Relaxed surfaces of CH (P-3m1)

Miller indices refer to the conventional cell with roughly a = 2.5 Å, c = 4.7 Å. A slab's termination, or an adsorbate's site, needn't be the most stable one. Unless it was free, the lattice is the bulk crystal's, which may come from another functional.

A (0001) slab (6 C and 6 H atoms), relaxed in r2SCAN+D4:
12
Lattice="2.5239 0 0 -1.2619 2.1858 0 0 0 24.9904" pbc="T T F"
H 1.262 0.729 6.509
C 1.262 0.729 7.613
C 0 1.457 8.072
H 0 1.457 9.175
H 1.262 0.729 11.163
C 1.262 0.729 12.266
C 0 1.457 12.725
H 0 1.457 13.828
H 1.262 0.729 15.815
C 1.262 0.729 16.918
C 0 1.457 17.378
H 0 1.457 18.481
